Relaxed crystal structures

AgSnF5 (C2/c), relaxed in r2SCAN:
{"group": "C2/c", "cell": {"a": 9.198, "b": 6.723, "c": 8.168, "beta": 113.83}, "sites": [["Ag", "4e", 0, 0.4852, 0.25], ["Sn", "4a", 0, 0, 0], ["F", "4e", 0, 0.0305, 0.25], ["F", "8f", 0.0453, 0.2842, 1.003], ["F", "8f", 0.2248, 0.0605, 0.6089]]}

YSnI5 (C2/m), relaxed in r2SCAN:
{"group": "C2/m", "cell": {"a": 7.771, "b": 22.531, "c": 7.257, "beta": 89.83}, "sites": [["Y", "4g", 0, 0.4029, 0], ["Sn", "4g", 0, 0.1914, 0], ["I", "4i", 0.3504, 0, 0.2433], ["I", "8j", 0.3371, 0.1907, 0.2484], ["I", "8j", 0.322, 0.3999, 0.2374]]}

SnIrBr5 (P21), relaxed in r2SCAN:
{"group": "P2_1", "cell": {"a": 7.321, "b": 7.288, "c": 9.476, "beta": 106.05}, "sites": [["Ir", "2a", 0.0013, 0, 0.0039], ["Sn", "2a", 0.2208, 0.0789, 0.2561], ["Br", "2a", 0.2334, 0.4385, 0.2599], ["Br", "2a", 0.7844, 0.2514, 0.0378], ["Br", "2a", 0.1555, 0.2468, 0.8941], ["Br", "2a", 0.1289, 1.0105, 0.4834], ["Br", "2a", 0.5654, 1.0038, 0.3206]]}

RhSnBr5 (P21), relaxed in r2SCAN:
{"group": "P2_1", "cell": {"a": 7.332, "b": 7.194, "c": 9.564, "beta": 106.47}, "sites": [["Rh", "2a", -0.0013, 0, 0.0008], ["Sn", "2a", 0.2182, 0.0773, 0.2525], ["Br", "2a", 0.2382, 0.4369, 0.2661], ["Br", "2a", 0.7839, 0.2516, 0.0384], ["Br", "2a", 0.1595, 0.247, 0.8978], ["Br", "2a", 0.1228, -0.0026, 0.4739], ["Br", "2a", 0.5606, -0.0073, 0.3149]]}

SnIrI5 (P21), relaxed in r2SCAN:
{"group": "P2_1", "cell": {"a": 7.894, "b": 7.802, "c": 10.115, "beta": 107.11}, "sites": [["Ir", "2a", -0.0003, 0, 0.003], ["Sn", "2a", 0.2106, 0.0723, 0.2443], ["I", "2a", 0.2335, 0.4384, 0.2587], ["I", "2a", 0.7873, 0.2526, 0.0394], ["I", "2a", 0.155, 0.2462, 0.8955], ["I", "2a", 0.1214, -0.0017, 0.4776], ["I", "2a", 0.5626, -0.0059, 0.3151]]}

SnIrI5 (P41), no spin, relaxed in r2SCAN:
{"group": "P4_1", "cell": {"a": 11.199, "c": 12.08}, "sites": [["Ir", "4a", 0.148, 0.9652, 0], ["Sn", "4a", 0.3256, 0.107, 0.0355], ["I", "4a", 0.2399, 0.269, 0.2119], ["I", "4a", 0.1608, 0.9361, 0.2203], ["I", "4a", 0.0042, 0.151, 0.0326], ["I", "4a", 0.5343, 0.0291, 0.1224], ["I", "4a", 0.3869, 0.2704, 0.8792]]}

SnIrBr5 (P212121), no spin, relaxed in r2SCAN:
{"group": "P2_12_12_1", "cell": {"a": 13.132, "b": 10.726, "c": 7.297}, "sites": [["Ir", "4a", 0.2505, 0.998, -0.0009], ["Sn", "4a", 0.3961, 0.8512, 0.0769], ["Br", "4a", 0.4025, 0.8437, 0.435], ["Br", "4a", 0.3119, 0.1404, 0.246], ["Br", "4a", 0.1484, 0.9005, 0.2505], ["Br", "4a", 0.5738, 0.9127, 0.0011], ["Br", "4a", 0.3877, 0.6259, 0.0019]]}

SnIrBr5 (P21/c), no spin, relaxed in r2SCAN:
{"group": "P2_1/c", "cell": {"a": 7.336, "b": 7.287, "c": 18.894, "beta": 105.84}, "sites": [["Ir", "4e", 0.0013, 0.2368, 0.252], ["Sn", "4e", 0.2197, 0.3157, 0.3782], ["Br", "4e", 0.2323, 0.6754, 0.38], ["Br", "4e", 0.7848, 0.4882, 0.2691], ["Br", "4e", 0.1554, 0.4835, 0.1968], ["Br", "4e", 0.1281, 0.246, 0.4922], ["Br", "4e", 0.5637, 0.2423, 0.4103]]}

RhSnCl5 (P21), relaxed in r2SCAN:
{"group": "P2_1", "cell": {"a": 6.989, "b": 6.836, "c": 9.091, "beta": 105.56}, "sites": [["Rh", "2a", -0.0009, 0, 0.0009], ["Sn", "2a", 0.2253, 0.0807, 0.262], ["Cl", "2a", 0.2376, 0.4355, 0.2661], ["Cl", "2a", 0.7875, 0.2513, 0.0387], ["Cl", "2a", 0.1563, 0.2475, 0.8977], ["Cl", "2a", 0.1321, 0.0058, 0.4815], ["Cl", "2a", 0.5597, -0.0019, 0.3184]]}

SnIrBr5 (P21/c), no spin, relaxed in r2SCAN:
{"group": "P2_1/c", "cell": {"a": 9.41, "b": 7.288, "c": 14.723, "beta": 105.6}, "sites": [["Ir", "4e", 0.0039, 0.2404, 0.2505], ["Sn", "4e", 0.2555, 0.3192, 0.3605], ["Br", "4e", 0.2583, 0.6787, 0.3684], ["Br", "4e", 0.0422, 0.4921, 0.1439], ["Br", "4e", 0.8901, 0.4868, 0.3258], ["Br", "4e", 0.4848, 0.2559, 0.3136], ["Br", "4e", 0.3198, 0.2389, 0.5308]]}

RhSnCl5 (P212121), relaxed in r2SCAN:
{"group": "P2_12_12_1", "cell": {"a": 12.491, "b": 10.317, "c": 6.844}, "sites": [["Rh", "4a", 0.2489, 0.9999, 1.0065], ["Sn", "4a", 0.4044, 0.8521, 0.0853], ["Cl", "4a", 0.4123, 0.8452, 0.4387], ["Cl", "4a", 0.3093, 0.1388, 0.2541], ["Cl", "4a", 0.1527, 0.8976, 0.258], ["Cl", "4a", 0.576, 0.9165, -0.001], ["Cl", "4a", 0.395, 0.634, 0.0052]]}

SnIrCl5 (P21), relaxed in r2SCAN:
{"group": "P2_1", "cell": {"a": 6.935, "b": 6.944, "c": 9.019, "beta": 104.97}, "sites": [["Ir", "2a", 0.0022, 0, 0.0047], ["Sn", "2a", 0.2279, 0.0843, 0.2661], ["Cl", "2a", 0.2301, 0.4387, 0.2582], ["Cl", "2a", 0.7866, 0.2509, 0.037], ["Cl", "2a", 0.1545, 0.247, 0.8954], ["Cl", "2a", 0.1393, 0.0246, 0.4926], ["Cl", "2a", 0.5678, 0.0164, 0.3266]]}

SnIrI5 (P-1), no spin, relaxed in r2SCAN:
{"group": "P-1", "cell": {"a": 7.976, "b": 7.801, "c": 10.719, "alpha": 110.83, "beta": 105.96, "gamma": 90.25}, "sites": [["Ir", "1a", 0, 0, 0], ["Ir", "1c", 0, 0.5, 0], ["Sn", "2i", 0.2129, 0.1958, 0.2496], ["I", "2i", 0.2239, 0.5722, 0.2562], ["I", "2i", 0.7898, 0.2689, 0.0405], ["I", "2i", 0.1549, 0.1996, 0.8956], ["I", "2i", 0.1281, 0.2414, 0.488], ["I", "2i", 0.5653, 0.1659, 0.3228]]}

RhSnCl5 (P21/c), relaxed in HSEsol:
{"group": "P2_1/c", "cell": {"a": 8.791, "b": 6.774, "c": 15.366, "beta": 104.65}, "sites": [["Rh", "4e", -0.0021, 0.2469, 0.2491], ["Sn", "4e", 0.2556, 0.3276, 0.3577], ["Cl", "4e", 0.2642, 0.6819, 0.3614], ["Cl", "4e", 0.0515, 0.4973, 0.1582], ["Cl", "4e", 0.8874, 0.4968, 0.316], ["Cl", "4e", 0.4874, 0.2475, 0.3232], ["Cl", "4e", 0.2949, 0.2509, 0.5077]]}

SnIrBr5 (Pnma), no spin, relaxed in r2SCAN:
{"group": "Pnma", "cell": {"a": 7.293, "b": 13.735, "c": 10.194}, "sites": [["Ir", "4c", 0.2544, 0.25, 0.2522], ["Sn", "4c", 0.3338, 0.25, 0.4955], ["Br", "4c", 0.6919, 0.25, 0.5044], ["Br", "8d", 0.5036, 0.128, 0.2157], ["Br", "8d", 0.2589, 0.1074, 0.6355]]}

SnIrBr5 (C2/m), relaxed in r2SCAN:
{"group": "C2/m", "cell": {"a": 6.835, "b": 21.158, "c": 6.695, "beta": 89.04}, "sites": [["Ir", "4g", 0, 0.413, 0], ["Sn", "4g", 0, 0.1834, 0], ["Br", "4i", 0.3649, 0, 0.2129], ["Br", "8j", 0.3539, 0.1672, 0.2353], ["Br", "8j", 0.3031, 0.4106, 0.2071]]}
